Relaxed point defects in Al2O3 (R-3c)

Each is one defect in a periodic cell, named by the atoms that it adds and removes. Nearby atoms may have rearranged, and its site needn't be the most stable one. Unless it was free, the lattice is the bulk crystal's, which may come from another functional.

One interstitial H atom (Al4HO6, net moment 1 μB), relaxed in r2SCAN with the lattice free:
11
Lattice="2.4113 4.1766 0 2.4113 -4.1766 0 0 2.7844 -4.3457" pbc="T T T"
Al 2.367 1.374 -4.113
O 3.323 0.022 -3.249
O 0.718 1.222 -3.249
O 3.059 2.878 -3.249
Al 2.367 -1.41 -2.438
Al 2.367 4.159 -1.932
O 1.674 -0.13 -1.12
O 4.016 1.526 -1.12
O 1.411 2.726 -1.12
Al 2.367 1.374 -0.257
H 4.778 -0.018 -0.012
